Relaxed structures from a DFT study of B at the coincidence interface of Mo(110) with Si-terminated 3C-SiC(111)

They can include metastable forms and reference structures, such as a clean host or a free molecule. Learned potentials proposed many of the starting structures, and made any amorphous part.

A slab (BC40Mo70Si40, net moment 2 μB), relaxed in r2SCAN with the first 32 atoms held:
151
Lattice="-2.7286 7.7175 0 -10.9142 0 0 0 0 34.14" pbc="T T F"
Si -5.492 0.038 13.994
Si -0.035 0.038 13.994
Si -10.912 3.148 14.042
Si -5.455 3.148 14.042
Si -8.202 4.701 14.045
Si -2.745 4.701 14.045
Si -10.917 6.227 13.978
Si -5.46 6.227 13.978
Si -8.182 1.572 14.055
Si -2.725 1.572 14.055
C -7.278 0.025 14.513
C -1.821 0.025 14.513
C -10.006 4.699 14.537
C -4.549 4.699 14.537
C -12.711 6.24 14.628
C -7.254 6.24 14.628
C -7.26 3.145 14.731
C -1.803 3.145 14.731
C -10.028 1.592 14.758
C -4.571 1.592 14.758
Mo -12.339 5.031 16.548
Mo -6.882 5.031 16.548
Mo -11.343 2.441 16.65
Mo -8.581 2.448 16.601
Mo -5.886 2.441 16.65
Mo -3.124 2.448 16.601
Mo -13.046 7.61 16.584
Mo -10.358 7.602 16.65
Mo -7.589 7.61 16.584
Mo -4.901 7.602 16.65
Mo -9.587 5.02 16.657
Mo -4.13 5.02 16.657
Si -5.511 0.048 6.502
Si -0.054 0.048 6.502
Si -8.242 1.587 6.505
Si -2.785 1.587 6.505
Si -10.969 3.136 6.501
Si -5.512 3.136 6.501
Si -8.239 4.677 6.5
Si -2.781 4.677 6.5
Si -10.966 6.224 6.502
Si -5.509 6.224 6.502
C -7.318 0.047 7.098
C -1.861 0.047 7.098
C -10.051 1.594 7.099
C -4.594 1.594 7.099
C -7.324 3.131 7.096
C -1.867 3.131 7.096
C -10.049 4.68 7.095
C -4.592 4.68 7.095
C -12.776 6.221 7.094
C -7.318 6.221 7.094
Si -7.311 0.047 8.998
Si -1.854 0.047 8.998
Si -10.044 1.594 9.001
Si -4.587 1.594 9.001
Si -7.317 3.132 8.998
Si -1.86 3.132 8.998
Si -10.041 4.679 8.997
Si -4.584 4.679 8.997
Si -12.766 6.221 8.996
Si -7.309 6.221 8.996
C -9.122 0.054 9.605
C -3.665 0.054 9.605
C -6.401 1.59 9.619
C -0.944 1.59 9.619
C -9.128 3.137 9.62
C -3.671 3.137 9.62
C -11.852 4.671 9.606
C -6.395 4.671 9.606
C -9.117 6.221 9.611
C -3.66 6.221 9.611
Si -9.112 0.05 11.498
Si -3.655 0.05 11.498
Si -6.394 1.593 11.516
Si -0.937 1.593 11.516
Si -9.121 3.14 11.52
Si -3.664 3.14 11.52
Si -11.844 4.674 11.5
Si -6.387 4.675 11.5
Si -9.115 6.217 11.507
Si -3.658 6.217 11.507
C -10.913 0.052 12.111
C -5.456 0.052 12.111
C -8.213 1.604 12.144
C -2.756 1.604 12.143
C -10.937 3.124 12.139
C -5.48 3.124 12.139
C -8.185 4.675 12.132
C -2.728 4.674 12.132
C -10.934 6.219 12.082
C -5.477 6.219 12.082
Mo -9.496 1.164 18.834
Mo -6.763 1.181 18.793
Mo -4.041 1.162 18.834
Mo -1.303 1.178 18.791
Mo -10.442 3.728 18.788
Mo -7.706 3.749 18.82
Mo -4.986 3.73 18.783
Mo -2.249 3.748 18.821
Mo -11.349 6.3 18.824
Mo -8.593 6.317 18.836
Mo -5.891 6.302 18.827
Mo -3.13 6.316 18.837
Mo -11.335 2.458 21.043
Mo -8.603 2.451 21.035
Mo -5.874 2.458 21.034
Mo -3.143 2.454 21.015
Mo -12.232 5.025 21.048
Mo -9.518 5.038 21.048
Mo -6.782 5.026 21.028
Mo -13.15 7.599 21.032
Mo -7.704 7.61 21.037
Mo -4.05 5.03 21.053
Mo -10.424 7.592 21.063
Mo -4.963 7.594 21.057
Mo -4.96 3.738 23.249
Mo -5.878 6.328 23.244
Mo -9.518 1.167 23.29
Mo -6.793 1.156 23.284
Mo -4.059 1.173 23.265
Mo -1.327 1.175 23.265
Mo -10.422 3.743 23.268
Mo -7.702 3.737 23.264
Mo -2.231 3.752 23.289
Mo -11.333 6.323 23.289
Mo -8.605 6.303 23.264
Mo -3.14 6.317 23.273
Mo -6.771 5.019 25.439
Mo -11.322 2.464 25.503
Mo -8.612 2.462 25.494
Mo -5.9 2.453 25.515
Mo -3.153 2.462 25.516
Mo -12.241 5.038 25.533
Mo -4.061 5.048 25.508
Mo -9.515 5.056 25.524
Mo -13.124 7.597 25.534
Mo -7.696 7.586 25.514
Mo -4.969 7.603 25.496
Mo -10.409 7.599 25.552
B -8.144 6.006 27.135
Mo -1.322 1.119 27.636
Mo -4.043 1.173 27.601
Mo -9.606 1.301 27.638
Mo -6.747 1.268 27.56
Mo -10.392 3.649 27.604
Mo -2.286 3.696 27.581
Mo -7.673 3.822 27.599
Mo -5.006 3.775 27.609
Mo -5.931 6.305 27.616
Mo -3.213 6.295 27.598

A slab (BC40Mo70Si40, net moment 1 μB), relaxed in r2SCAN with the first 32 atoms held:
151
Lattice="-2.7286 7.7175 0 -10.9142 0 0 0 0 34.14" pbc="T T F"
Si -5.492 0.038 13.994
Si -0.035 0.038 13.994
Si -10.912 3.148 14.042
Si -5.455 3.148 14.042
Si -8.202 4.701 14.045
Si -2.745 4.701 14.045
Si -10.917 6.227 13.978
Si -5.46 6.227 13.978
Si -8.182 1.572 14.055
Si -2.725 1.572 14.055
C -7.278 0.025 14.513
C -1.821 0.025 14.513
C -10.006 4.699 14.537
C -4.549 4.699 14.537
C -12.711 6.24 14.628
C -7.254 6.24 14.628
C -7.26 3.145 14.731
C -1.803 3.145 14.731
C -10.028 1.592 14.758
C -4.571 1.592 14.758
Mo -12.339 5.031 16.548
Mo -6.882 5.031 16.548
Mo -11.343 2.441 16.65
Mo -8.581 2.448 16.601
Mo -5.886 2.441 16.65
Mo -3.124 2.448 16.601
Mo -13.046 7.61 16.584
Mo -10.358 7.602 16.65
Mo -7.589 7.61 16.584
Mo -4.901 7.602 16.65
Mo -9.587 5.02 16.657
Mo -4.13 5.02 16.657
B -10.051 1.592 5.537
Si -10.933 0.101 6.51
Si -5.522 0.057 6.484
Si -8.312 1.588 6.507
Si -2.783 1.592 6.479
Si -10.935 3.084 6.507
Si -5.523 3.131 6.486
Si -8.237 4.681 6.476
Si -2.78 4.681 6.482
Si -10.971 6.211 6.473
Si -5.501 6.232 6.484
C -7.343 0.05 7.065
C -1.843 0.06 7.071
C -4.595 1.595 7.085
C -7.345 3.122 7.069
C -1.849 3.13 7.066
C -10.046 4.663 7.068
C -4.595 4.678 7.08
C -12.778 6.235 7.069
C -7.318 6.23 7.076
C -10.056 1.594 7.33
Si -7.322 0.048 8.985
Si -1.848 0.054 8.988
Si -4.588 1.595 8.989
Si -7.327 3.13 8.988
Si -1.853 3.13 8.987
Si -10.04 4.671 8.984
Si -4.585 4.68 8.985
Si -12.765 6.228 8.986
Si -7.31 6.224 8.981
Si -10.046 1.594 9.113
C -9.116 0.041 9.639
C -3.663 0.055 9.592
C -6.405 1.59 9.607
C -3.669 3.139 9.607
C -11.852 4.673 9.593
C -6.398 4.671 9.591
C -9.121 6.222 9.592
C -3.66 6.223 9.6
C -0.96 1.592 9.653
C -9.123 3.15 9.655
Si -9.106 0.04 11.514
Si -3.655 0.05 11.49
Si -6.396 1.594 11.509
Si -0.951 1.594 11.533
Si -3.664 3.141 11.512
Si -9.115 3.15 11.536
Si -11.843 4.673 11.494
Si -6.387 4.676 11.492
Si -9.115 6.217 11.498
Si -3.657 6.218 11.501
C -10.914 0.052 12.116
C -5.458 0.053 12.105
C -8.212 1.605 12.148
C -10.938 3.124 12.144
C -5.48 3.125 12.133
C -8.18 4.682 12.137
C -2.728 4.675 12.127
C -10.929 6.212 12.088
C -5.476 6.22 12.077
C -2.765 1.605 12.15
Mo -9.497 1.161 18.833
Mo -6.762 1.179 18.796
Mo -4.042 1.16 18.834
Mo -1.303 1.177 18.792
Mo -10.442 3.725 18.786
Mo -7.707 3.746 18.821
Mo -4.987 3.727 18.783
Mo -2.25 3.745 18.822
Mo -11.347 6.299 18.824
Mo -8.593 6.313 18.837
Mo -5.894 6.299 18.827
Mo -3.132 6.313 18.839
Mo -11.336 2.451 21.037
Mo -8.606 2.451 21.036
Mo -5.874 2.451 21.038
Mo -3.149 2.451 21.014
Mo -12.231 5.016 21.046
Mo -6.784 5.022 21.03
Mo -13.151 7.594 21.026
Mo -7.704 7.601 21.042
Mo -9.514 5.036 21.053
Mo -4.055 5.028 21.052
Mo -10.425 7.585 21.06
Mo -4.969 7.592 21.059
Mo -6.788 1.149 23.275
Mo -9.517 1.165 23.275
Mo -4.067 1.156 23.276
Mo -1.33 1.167 23.25
Mo -7.696 3.736 23.274
Mo -4.966 3.733 23.254
Mo -2.231 3.746 23.274
Mo -10.422 3.751 23.279
Mo -11.334 6.319 23.285
Mo -8.606 6.299 23.287
Mo -5.885 6.312 23.254
Mo -3.141 6.306 23.256
Mo -8.606 2.45 25.471
Mo -5.894 2.444 25.495
Mo -3.149 2.45 25.511
Mo -11.319 2.457 25.495
Mo -12.249 5.034 25.541
Mo -9.527 5.028 25.523
Mo -6.8 5.028 25.505
Mo -4.067 5.026 25.479
Mo -13.142 7.589 25.504
Mo -10.415 7.59 25.524
Mo -7.694 7.583 25.54
Mo -4.96 7.591 25.48
Mo -1.297 1.12 27.631
Mo -9.605 1.226 27.611
Mo -4.004 1.184 27.568
Mo -6.821 1.295 27.571
Mo -10.396 3.603 27.568
Mo -7.607 3.672 27.613
Mo -2.296 3.716 27.569
Mo -5.005 3.778 27.63
Mo -5.768 6.288 27.633
Mo -3.261 6.33 27.634

A slab (BC40Mo69Si40, net moment 2 μB), relaxed in r2SCAN with the first 32 atoms held:
150
Lattice="-2.7286 7.7175 0 -10.9142 0 0 0 0 34.14" pbc="T T F"
Si -5.492 0.038 13.994
Si -0.035 0.038 13.994
Si -10.912 3.148 14.042
Si -5.455 3.148 14.042
Si -8.202 4.701 14.045
Si -2.745 4.701 14.045
Si -10.917 6.227 13.978
Si -5.46 6.227 13.978
Si -8.182 1.572 14.055
Si -2.725 1.572 14.055
C -7.278 0.025 14.513
C -1.821 0.025 14.513
C -10.006 4.699 14.537
C -4.549 4.699 14.537
C -12.711 6.24 14.628
C -7.254 6.24 14.628
C -7.26 3.145 14.731
C -1.803 3.145 14.731
C -10.028 1.592 14.758
C -4.571 1.592 14.758
Mo -12.339 5.031 16.548
Mo -6.882 5.031 16.548
Mo -11.343 2.441 16.65
Mo -8.581 2.448 16.601
Mo -5.886 2.441 16.65
Mo -3.124 2.448 16.601
Mo -13.046 7.61 16.584
Mo -10.358 7.602 16.65
Mo -7.589 7.61 16.584
Mo -4.901 7.602 16.65
Mo -9.587 5.02 16.657
Mo -4.13 5.02 16.657
Si -5.511 0.048 6.502
Si -0.054 0.048 6.502
Si -8.242 1.587 6.505
Si -2.785 1.587 6.505
Si -10.97 3.136 6.501
Si -5.512 3.136 6.501
Si -8.239 4.677 6.5
Si -2.782 4.677 6.5
Si -10.966 6.224 6.502
Si -5.509 6.224 6.502
C -7.318 0.047 7.099
C -1.861 0.047 7.099
C -10.051 1.594 7.099
C -4.594 1.594 7.099
C -7.324 3.131 7.096
C -1.867 3.131 7.096
C -10.049 4.68 7.095
C -4.592 4.68 7.095
C -12.776 6.221 7.094
C -7.319 6.221 7.094
Si -7.311 0.047 8.998
Si -1.854 0.047 8.998
Si -10.044 1.594 9.001
Si -4.587 1.594 9.001
Si -7.317 3.132 8.998
Si -1.86 3.132 8.998
Si -10.041 4.679 8.997
Si -4.584 4.679 8.997
Si -12.766 6.221 8.996
Si -7.309 6.221 8.996
C -9.122 0.054 9.605
C -3.665 0.054 9.605
C -6.401 1.59 9.619
C -0.944 1.59 9.619
C -9.128 3.137 9.62
C -3.671 3.137 9.62
C -11.853 4.671 9.606
C -6.395 4.671 9.606
C -9.118 6.221 9.611
C -3.66 6.221 9.611
Si -3.655 0.05 11.498
Si -9.112 0.05 11.498
Si -6.395 1.593 11.516
Si -0.938 1.593 11.516
Si -9.121 3.14 11.52
Si -3.664 3.14 11.52
Si -11.844 4.675 11.501
Si -6.387 4.675 11.5
Si -9.115 6.217 11.507
Si -3.658 6.217 11.507
C -10.914 0.053 12.111
C -5.456 0.053 12.111
C -8.213 1.605 12.143
C -2.756 1.604 12.143
C -10.937 3.124 12.139
C -5.48 3.124 12.139
C -8.185 4.675 12.132
C -2.728 4.674 12.132
C -10.934 6.219 12.082
C -5.477 6.219 12.082
Mo -9.497 1.162 18.832
Mo -6.761 1.18 18.797
Mo -4.041 1.161 18.835
Mo -1.304 1.178 18.793
Mo -10.442 3.726 18.785
Mo -7.706 3.749 18.821
Mo -4.988 3.727 18.783
Mo -2.249 3.746 18.82
Mo -11.348 6.299 18.823
Mo -8.591 6.314 18.839
Mo -5.896 6.303 18.824
Mo -3.133 6.314 18.841
Mo -11.335 2.457 21.034
Mo -8.603 2.456 21.033
Mo -5.868 2.457 21.04
Mo -3.15 2.458 21.019
Mo -12.232 5.021 21.04
Mo -6.778 5.025 21.037
Mo -4.051 5.04 21.046
Mo -13.147 7.601 21.027
Mo -7.703 7.606 21.044
Mo -9.514 5.041 21.054
Mo -10.421 7.59 21.062
Mo -4.969 7.597 21.063
Mo -9.521 1.165 23.259
Mo -6.793 1.153 23.276
Mo -4.068 1.158 23.284
Mo -1.326 1.174 23.251
Mo -4.965 3.736 23.265
Mo -10.424 3.764 23.274
Mo -7.684 3.752 23.262
Mo -2.232 3.751 23.271
Mo -11.338 6.326 23.282
Mo -8.604 6.313 23.29
Mo -5.881 6.321 23.266
Mo -3.138 6.306 23.259
Mo -8.618 2.486 25.41
Mo -11.33 2.465 25.494
Mo -5.881 2.458 25.501
Mo -3.126 2.45 25.52
Mo -12.24 5.047 25.548
Mo -6.817 5.039 25.517
Mo -4.062 5.027 25.485
Mo -9.512 5.054 25.52
Mo -13.13 7.606 25.513
Mo -10.395 7.635 25.528
Mo -4.957 7.589 25.482
Mo -7.702 7.622 25.555
B -7.258 1.543 27.096
Mo -9.477 1.246 27.535
Mo -3.925 1.166 27.566
Mo -1.341 1.158 27.628
Mo -10.366 3.586 27.552
Mo -7.638 3.672 27.579
Mo -2.282 3.733 27.581
Mo -5.002 3.759 27.601
Mo -5.747 6.252 27.639
Mo -3.248 6.331 27.622

A slab (BC40Mo70Si40, net moment 9.8 μB), relaxed in r2SCAN with the first 32 atoms held:
151
Lattice="-2.7286 7.7175 0 -10.9142 0 0 0 0 34.14" pbc="T T F"
Si -5.492 0.038 13.994
Si -0.035 0.038 13.994
Si -10.912 3.148 14.042
Si -5.455 3.148 14.042
Si -8.202 4.701 14.045
Si -2.745 4.701 14.045
Si -10.917 6.227 13.978
Si -5.46 6.227 13.978
Si -8.182 1.572 14.055
Si -2.725 1.572 14.055
C -7.278 0.025 14.513
C -1.821 0.025 14.513
C -10.006 4.699 14.537
C -4.549 4.699 14.537
C -12.711 6.24 14.628
C -7.254 6.24 14.628
C -7.26 3.145 14.731
C -1.803 3.145 14.731
C -10.028 1.592 14.758
C -4.571 1.592 14.758
Mo -12.339 5.031 16.548
Mo -6.882 5.031 16.548
Mo -11.343 2.441 16.65
Mo -8.581 2.448 16.601
Mo -5.886 2.441 16.65
Mo -3.124 2.448 16.601
Mo -13.046 7.61 16.584
Mo -10.358 7.602 16.65
Mo -7.589 7.61 16.584
Mo -4.901 7.602 16.65
Mo -9.587 5.02 16.657
Mo -4.13 5.02 16.657
Si -5.509 0.048 6.497
Si -0.052 0.048 6.497
Si -8.241 1.59 6.498
Si -2.784 1.59 6.498
Si -10.969 3.135 6.498
Si -5.512 3.135 6.498
Si -8.238 4.677 6.497
Si -2.781 4.677 6.497
Si -10.966 6.221 6.496
Si -5.508 6.221 6.496
C -7.32 0.047 7.096
C -1.863 0.047 7.096
C -10.052 1.593 7.099
C -4.595 1.593 7.099
C -7.323 3.133 7.097
C -1.866 3.133 7.097
C -10.049 4.678 7.096
C -4.592 4.678 7.096
C -12.776 6.221 7.094
C -7.319 6.221 7.094
Si -7.312 0.047 8.997
Si -1.855 0.047 8.997
Si -10.045 1.594 9.001
Si -4.588 1.594 9.001
Si -7.317 3.133 8.999
Si -1.86 3.133 8.999
Si -10.041 4.678 8.998
Si -4.584 4.678 8.998
Si -12.767 6.221 8.997
Si -7.31 6.221 8.996
C -9.122 0.053 9.605
C -3.665 0.053 9.604
C -6.401 1.59 9.618
C -0.944 1.59 9.618
C -9.128 3.137 9.62
C -3.671 3.137 9.619
C -11.853 4.672 9.605
C -6.395 4.672 9.605
C -9.118 6.221 9.61
C -3.661 6.221 9.61
Si -9.112 0.05 11.498
Si -3.654 0.05 11.498
Si -6.395 1.593 11.515
Si -0.938 1.593 11.515
Si -9.121 3.14 11.52
Si -3.664 3.139 11.52
Si -11.844 4.675 11.501
Si -6.387 4.675 11.5
Si -9.115 6.217 11.506
Si -3.658 6.217 11.507
C -10.913 0.052 12.11
C -5.456 0.052 12.11
C -8.213 1.604 12.143
C -2.756 1.604 12.142
C -10.937 3.124 12.138
C -5.48 3.124 12.138
C -8.185 4.675 12.13
C -2.728 4.674 12.13
C -10.934 6.219 12.081
C -5.477 6.219 12.081
Mo -9.496 1.161 18.834
Mo -6.763 1.178 18.793
Mo -4.041 1.159 18.834
Mo -1.302 1.176 18.791
Mo -10.442 3.725 18.787
Mo -7.706 3.746 18.82
Mo -4.986 3.727 18.783
Mo -2.249 3.745 18.822
Mo -11.349 6.297 18.824
Mo -8.593 6.314 18.836
Mo -5.891 6.299 18.827
Mo -3.13 6.313 18.837
Mo -8.603 2.446 21.035
Mo -3.142 2.449 21.015
Mo -11.335 2.453 21.043
Mo -5.873 2.452 21.034
Mo -12.232 5.02 21.048
Mo -9.518 5.033 21.048
Mo -6.782 5.021 21.028
Mo -13.15 7.594 21.032
Mo -7.704 7.604 21.037
Mo -4.05 5.025 21.053
Mo -10.423 7.587 21.063
Mo -4.963 7.589 21.057
Mo -4.96 3.73 23.249
Mo -5.877 6.321 23.245
Mo -6.792 1.148 23.283
Mo -9.517 1.16 23.29
Mo -4.058 1.165 23.265
Mo -1.326 1.168 23.265
Mo -10.422 3.736 23.268
Mo -7.702 3.73 23.264
Mo -2.23 3.745 23.289
Mo -11.333 6.315 23.289
Mo -8.605 6.296 23.264
Mo -3.139 6.31 23.273
Mo -6.77 5.01 25.439
Mo -5.899 2.444 25.515
Mo -11.321 2.455 25.504
Mo -8.611 2.453 25.493
Mo -3.152 2.452 25.517
Mo -12.24 5.028 25.533
Mo -9.514 5.048 25.525
Mo -4.06 5.039 25.508
Mo -13.124 7.588 25.534
Mo -7.695 7.577 25.514
Mo -4.968 7.593 25.496
Mo -10.409 7.59 25.55
B -8.14 5.997 27.136
Mo -1.321 1.108 27.636
Mo -4.043 1.16 27.6
Mo -9.605 1.29 27.638
Mo -6.747 1.258 27.559
Mo -10.391 3.638 27.605
Mo -2.285 3.685 27.582
Mo -7.672 3.812 27.599
Mo -5.004 3.763 27.609
Mo -5.928 6.293 27.616
Mo -3.212 6.283 27.599

A slab (BC40Mo70Si40, net moment 6.8 μB), relaxed in r2SCAN with the first 32 atoms held:
151
Lattice="-2.7286 7.7175 0 -10.9142 0 0 0 0 34.14" pbc="T T F"
Si -5.492 0.038 13.994
Si -0.035 0.038 13.994
Si -10.912 3.148 14.042
Si -5.455 3.148 14.042
Si -8.202 4.701 14.045
Si -2.745 4.701 14.045
Si -10.917 6.227 13.978
Si -5.46 6.227 13.978
Si -8.182 1.572 14.055
Si -2.725 1.572 14.055
C -7.278 0.025 14.513
C -1.821 0.025 14.513
C -10.006 4.699 14.537
C -4.549 4.699 14.537
C -12.711 6.24 14.628
C -7.254 6.24 14.628
C -7.26 3.145 14.731
C -1.803 3.145 14.731
C -10.028 1.592 14.758
C -4.571 1.592 14.758
Mo -12.339 5.031 16.548
Mo -6.882 5.031 16.548
Mo -11.343 2.441 16.65
Mo -8.581 2.448 16.601
Mo -5.886 2.441 16.65
Mo -3.124 2.448 16.601
Mo -13.046 7.61 16.584
Mo -10.358 7.602 16.65
Mo -7.589 7.61 16.584
Mo -4.901 7.602 16.65
Mo -9.587 5.02 16.657
Mo -4.13 5.02 16.657
B -10.051 1.593 5.533
Si -10.933 0.103 6.508
Si -5.517 0.055 6.483
Si -8.312 1.589 6.507
Si -2.789 1.594 6.474
Si -10.934 3.083 6.506
Si -5.521 3.132 6.484
Si -8.237 4.682 6.474
Si -2.778 4.683 6.478
Si -10.967 6.209 6.468
Si -5.502 6.228 6.481
C -7.342 0.051 7.063
C -1.846 0.06 7.066
C -4.598 1.595 7.09
C -7.344 3.123 7.067
C -1.85 3.13 7.064
C -10.047 4.661 7.069
C -4.593 4.676 7.082
C -12.776 6.237 7.067
C -7.319 6.228 7.08
C -10.056 1.593 7.33
Si -7.322 0.049 8.984
Si -1.848 0.054 8.986
Si -4.589 1.595 8.991
Si -7.327 3.13 8.987
Si -1.854 3.13 8.986
Si -10.04 4.671 8.985
Si -4.584 4.679 8.986
Si -12.765 6.229 8.985
Si -7.311 6.223 8.984
Si -10.046 1.594 9.112
C -9.116 0.041 9.638
C -3.663 0.054 9.592
C -6.405 1.59 9.607
C -3.669 3.138 9.606
C -11.852 4.673 9.591
C -6.398 4.671 9.591
C -9.121 6.222 9.592
C -3.66 6.223 9.598
C -0.96 1.592 9.652
C -9.122 3.15 9.654
Si -9.106 0.04 11.514
Si -3.655 0.05 11.491
Si -6.397 1.594 11.509
Si -0.951 1.593 11.532
Si -3.664 3.141 11.513
Si -9.115 3.15 11.536
Si -11.844 4.673 11.494
Si -6.387 4.676 11.492
Si -9.115 6.217 11.498
Si -3.657 6.219 11.5
C -10.914 0.052 12.114
C -5.458 0.053 12.105
C -8.212 1.605 12.148
C -2.765 1.605 12.149
C -10.938 3.124 12.143
C -5.48 3.125 12.133
C -8.18 4.682 12.136
C -2.728 4.675 12.126
C -10.929 6.211 12.087
C -5.476 6.22 12.076
Mo -9.498 1.161 18.833
Mo -6.762 1.179 18.796
Mo -4.042 1.16 18.834
Mo -1.304 1.177 18.792
Mo -10.443 3.725 18.786
Mo -7.708 3.746 18.821
Mo -4.988 3.727 18.782
Mo -2.25 3.745 18.822
Mo -11.347 6.299 18.824
Mo -8.593 6.313 18.837
Mo -5.894 6.299 18.827
Mo -3.133 6.313 18.839
Mo -11.336 2.451 21.037
Mo -8.607 2.45 21.036
Mo -5.875 2.451 21.038
Mo -3.15 2.451 21.014
Mo -12.232 5.016 21.045
Mo -6.785 5.022 21.03
Mo -13.152 7.593 21.026
Mo -7.705 7.6 21.042
Mo -9.515 5.035 21.053
Mo -4.055 5.028 21.052
Mo -10.425 7.585 21.06
Mo -4.97 7.592 21.059
Mo -6.789 1.149 23.275
Mo -9.518 1.165 23.275
Mo -4.068 1.156 23.276
Mo -1.331 1.167 23.25
Mo -7.697 3.736 23.274
Mo -4.967 3.733 23.255
Mo -2.232 3.746 23.274
Mo -10.423 3.751 23.279
Mo -11.335 6.319 23.285
Mo -8.607 6.299 23.287
Mo -5.886 6.312 23.254
Mo -3.142 6.306 23.256
Mo -8.607 2.45 25.471
Mo -5.895 2.445 25.495
Mo -3.15 2.45 25.511
Mo -11.32 2.457 25.494
Mo -12.25 5.034 25.541
Mo -9.528 5.028 25.523
Mo -6.801 5.028 25.505
Mo -4.069 5.027 25.478
Mo -13.143 7.589 25.504
Mo -10.417 7.59 25.524
Mo -7.695 7.583 25.541
Mo -4.961 7.591 25.479
Mo -1.298 1.12 27.631
Mo -9.605 1.226 27.611
Mo -4.004 1.184 27.569
Mo -6.822 1.297 27.572
Mo -10.397 3.602 27.568
Mo -7.609 3.672 27.613
Mo -2.297 3.717 27.569
Mo -5.006 3.779 27.63
Mo -5.77 6.288 27.634
Mo -3.262 6.331 27.634
